Relaxed structures: Fm-3m K2Se(111) on Pnma Sr2Ge(010)

6 cells of K2Se(111) on 2 of Sr2Ge(010), with [1-21] along [001]; the film is strained by +2.3% and +0.1% in the plane and −0.9% along its normal. The learned potential PET-MAD placed the film on the substrate, for up to three pairs of terminations. DFT then relaxed up to 6 Å on each side of the interface, with the rest of the substrate held and the rest of the film rigid, and the same atoms of each slab alone.

The interface (36 Ge, 60 K, 30 Se and 72 Sr atoms), relaxed in r2SCAN+rVV10:
198
Lattice="0 9.5694 0 -16.2206 0 0 0 0 56" pbc="T T F"
Sr -13.151 1.145 6.553
Sr -5.04 1.145 6.553
Sr -9.09 3.635 6.559
Sr -0.98 3.635 6.559
Ge -10.13 0.848 7.18
Ge -2.019 0.848 7.18
Ge -14.184 3.926 7.181
Ge -6.073 3.926 7.181
Sr -12.416 6.455 7.27
Sr -4.306 6.455 7.27
Sr -8.36 7.894 7.276
Sr -0.25 7.894 7.276
Ge -10.101 5.75 9.425
Ge -1.991 5.75 9.425
Ge -14.159 8.599 9.435
Ge -6.049 8.599 9.435
Sr -16.021 1.669 9.502
Sr -7.911 1.669 9.502
Sr -11.964 3.108 9.502
Sr -3.854 3.108 9.502
Sr -15.057 5.498 9.627
Sr -6.947 5.498 9.627
Sr -11.007 8.852 9.627
Sr -2.897 8.852 9.627
Sr -13.398 0.753 12.139
Sr -5.287 0.753 12.139
Ge -10.167 0.974 12.139
Ge -2.056 0.974 12.139
Ge -14.222 3.81 12.139
Ge -6.111 3.81 12.139
Sr -9.343 4.032 12.139
Sr -1.232 4.032 12.139
Sr -12.316 6.461 12.139
Sr -4.206 6.461 12.139
Sr -8.261 7.893 12.139
Sr -0.151 7.893 12.139
Sr -16.07 1.677 14.709
Sr -7.96 1.677 14.709
Sr -12.015 3.108 14.709
Sr -3.904 3.108 14.709
Sr -14.988 5.537 14.709
Sr -6.878 5.537 14.709
Ge -10.109 5.759 14.709
Ge -1.999 5.759 14.709
Ge -14.164 8.595 14.709
Ge -6.054 8.595 14.709
Sr -10.933 8.817 14.709
Sr -2.823 8.817 14.709
Sr -13.398 0.753 17.279
Sr -5.287 0.753 17.279
Ge -10.167 0.974 17.279
Ge -2.056 0.974 17.279
Ge -14.222 3.81 17.279
Ge -6.111 3.81 17.279
Sr -9.343 4.032 17.279
Sr -1.232 4.032 17.279
Sr -12.316 6.461 17.279
Sr -4.206 6.461 17.279
Sr -8.261 7.893 17.279
Sr -0.151 7.893 17.279
Sr -16.07 1.677 19.849
Sr -7.96 1.677 19.849
Sr -12.015 3.108 19.849
Sr -3.904 3.108 19.849
Sr -14.988 5.537 19.849
Sr -6.878 5.537 19.849
Ge -10.109 5.759 19.849
Ge -1.999 5.759 19.849
Ge -14.164 8.595 19.849
Ge -6.054 8.595 19.849
Sr -10.933 8.817 19.849
Sr -2.823 8.817 19.849
Sr -13.398 0.753 22.419
Sr -5.287 0.753 22.419
Ge -10.167 0.974 22.419
Ge -2.056 0.974 22.419
Ge -14.222 3.81 22.419
Ge -6.111 3.81 22.419
Sr -9.343 4.032 22.419
Sr -1.232 4.032 22.419
Sr -12.316 6.461 22.419
Sr -4.206 6.461 22.419
Sr -8.261 7.893 22.419
Sr -0.151 7.893 22.419
Sr -6.944 5.497 24.844
Sr -10.949 8.754 24.831
Sr -11.911 3.073 24.906
Sr -7.906 1.69 24.985
Sr -15.041 5.466 24.967
Sr -2.881 8.967 25.007
Sr -3.838 3.176 25.137
Ge -10.099 5.715 25.057
Ge -2.054 5.845 25.057
Ge -6.046 8.61 25.076
Ge -14.161 8.577 25.171
Sr -16.01 1.677 25.257
Ge -10.005 0.678 27.216
Sr -8.236 7.668 27.242
Ge -13.776 3.843 27.262
Ge -6.253 3.934 27.294
Sr -12.383 6.638 27.301
Sr -4.458 6.704 27.326
Sr -0.481 7.579 27.368
Ge -1.98 0.879 27.656
Sr -13.052 0.862 27.828
Sr -9.432 3.55 27.918
Sr -5.634 0.971 28.022
Sr -0.088 3.474 28.8
K -3.343 3.752 28.877
Se -6.477 8.018 30.067
Se -1.538 6.303 30.204
K -9.724 9.518 30.21
K -12.595 4.342 30.265
K -6.902 4.647 30.367
K -15.756 9.246 30.536
K -3.322 9.296 30.541
Se -12.625 7.776 30.693
Se -9.72 3.162 31.145
Se -15.015 2.644 31.435
Se -4.601 2.677 31.465
K -15.123 5.866 31.989
K -4.249 5.922 31.976
K -9.965 6.208 32.046
K -7.154 1.174 32.073
K -12.327 1.224 32.154
K -1.698 2.937 32.462
K -12.545 7.697 34.27
K -9.745 2.932 34.365
K -7.035 7.677 34.378
K -1.647 7.71 34.365
K -15.099 2.822 34.577
K -4.479 2.824 34.57
Se -12.481 1.278 35.403
Se -7.074 1.278 35.403
Se -1.667 1.278 35.403
Se -15.184 6.063 35.403
Se -9.777 6.063 35.403
Se -4.37 6.063 35.403
K -12.48 4.459 36.48
K -7.074 4.459 36.48
K -1.667 4.459 36.48
K -15.184 9.244 36.48
K -9.777 9.244 36.48
K -4.37 9.244 36.48
K -12.48 1.287 38.694
K -7.074 1.287 38.694
K -1.667 1.287 38.694
K -15.184 6.072 38.694
K -9.777 6.072 38.694
K -4.37 6.072 38.694
Se -12.481 4.468 39.771
Se -7.074 4.468 39.771
Se -1.667 4.468 39.771
Se -15.184 9.253 39.771
Se -9.777 9.253 39.771
Se -4.37 9.253 39.771
K -15.184 2.865 40.848
K -9.777 2.865 40.848
K -4.37 2.865 40.848
K -12.48 7.649 40.848
K -7.074 7.649 40.848
K -1.667 7.649 40.848
K -12.48 4.477 43.063
K -7.074 4.477 43.063
K -1.667 4.477 43.063
K -15.184 9.262 43.063
K -9.777 9.262 43.063
K -4.37 9.262 43.063
Se -15.184 2.873 44.14
Se -9.777 2.873 44.14
Se -4.37 2.873 44.14
Se -12.481 7.658 44.14
Se -7.074 7.658 44.14
Se -1.667 7.658 44.14
K -12.48 1.27 45.217
K -7.074 1.27 45.217
K -1.667 1.27 45.217
K -15.184 6.054 45.217
K -9.777 6.054 45.217
K -4.37 6.054 45.217
K -15.178 2.896 47.414
K -9.771 2.896 47.414
K -4.365 2.896 47.414
K -12.475 7.681 47.414
K -7.068 7.681 47.414
K -1.661 7.681 47.414
Se -12.481 1.287 48.52
Se -7.074 1.287 48.52
Se -1.667 1.287 48.52
Se -15.184 6.072 48.52
Se -9.777 6.072 48.52
Se -4.37 6.072 48.52
K -12.482 4.475 49.562
K -7.076 4.475 49.562
K -1.669 4.475 49.562
K -15.186 9.26 49.562
K -9.779 9.26 49.562
K -4.372 9.26 49.562

The strained slab of Fm-3m K2Se(111) alone (60 K and 30 Se atoms), relaxed in r2SCAN+rVV10:
90
Lattice="0 9.5694 0 -16.2206 0 0 0 0 33.6" pbc="T T F"
K -12.49 4.457 7.012
K -7.093 4.45 7.02
K -1.685 4.457 7.019
K -15.202 9.242 7.01
K -9.793 9.237 7.004
K -4.384 9.241 7.033
Se -15.199 2.859 8.074
Se -9.795 2.852 8.082
Se -4.387 2.853 8.079
Se -12.496 7.641 8.075
Se -7.093 7.639 8.072
Se -1.681 7.638 8.084
K -12.495 1.261 9.177
K -7.098 1.26 9.178
K -1.682 1.255 9.175
K -15.183 6.045 9.177
K -9.789 6.047 9.182
K -4.383 6.036 9.176
K -15.197 2.887 11.381
K -9.783 2.881 11.384
K -4.374 2.889 11.382
K -12.493 7.672 11.383
K -7.085 7.673 11.377
K -1.677 7.67 11.387
Se -12.492 1.279 12.437
Se -7.085 1.279 12.437
Se -1.678 1.279 12.437
Se -15.196 6.064 12.437
Se -9.789 6.064 12.437
Se -4.382 6.064 12.437
K -12.492 4.46 13.514
K -7.085 4.46 13.514
K -1.678 4.46 13.514
K -15.195 9.245 13.514
K -9.788 9.245 13.514
K -4.381 9.245 13.514
K -12.492 1.288 15.728
K -7.085 1.288 15.728
K -1.678 1.288 15.728
K -15.195 6.073 15.728
K -9.788 6.073 15.728
K -4.382 6.073 15.728
Se -12.492 4.469 16.805
Se -7.085 4.469 16.805
Se -1.678 4.469 16.805
Se -15.196 9.253 16.805
Se -9.789 9.253 16.805
Se -4.382 9.253 16.805
K -15.195 2.865 17.882
K -9.788 2.865 17.882
K -4.381 2.865 17.882
K -12.492 7.65 17.882
K -7.085 7.65 17.882
K -1.678 7.65 17.882
K -12.492 4.478 20.096
K -7.085 4.478 20.096
K -1.678 4.478 20.096
K -15.195 9.262 20.096
K -9.788 9.262 20.096
K -4.382 9.262 20.096
Se -15.196 2.874 21.174
Se -9.789 2.874 21.174
Se -4.382 2.874 21.174
Se -12.492 7.658 21.174
Se -7.085 7.658 21.174
Se -1.678 7.658 21.174
K -12.492 1.27 22.251
K -7.085 1.27 22.251
K -1.678 1.27 22.251
K -15.195 6.055 22.251
K -9.788 6.055 22.251
K -4.381 6.055 22.251
K -15.19 2.897 24.448
K -9.783 2.897 24.448
K -4.376 2.897 24.448
K -12.486 7.682 24.448
K -7.08 7.682 24.448
K -1.673 7.682 24.448
Se -12.492 1.288 25.555
Se -7.085 1.288 25.555
Se -1.679 1.288 25.555
Se -15.196 6.072 25.555
Se -9.789 6.072 25.555
Se -4.382 6.072 25.555
K -12.494 4.476 26.596
K -7.087 4.476 26.596
K -1.68 4.476 26.596
K -15.197 9.261 26.596
K -9.79 9.261 26.596
K -4.384 9.261 26.596
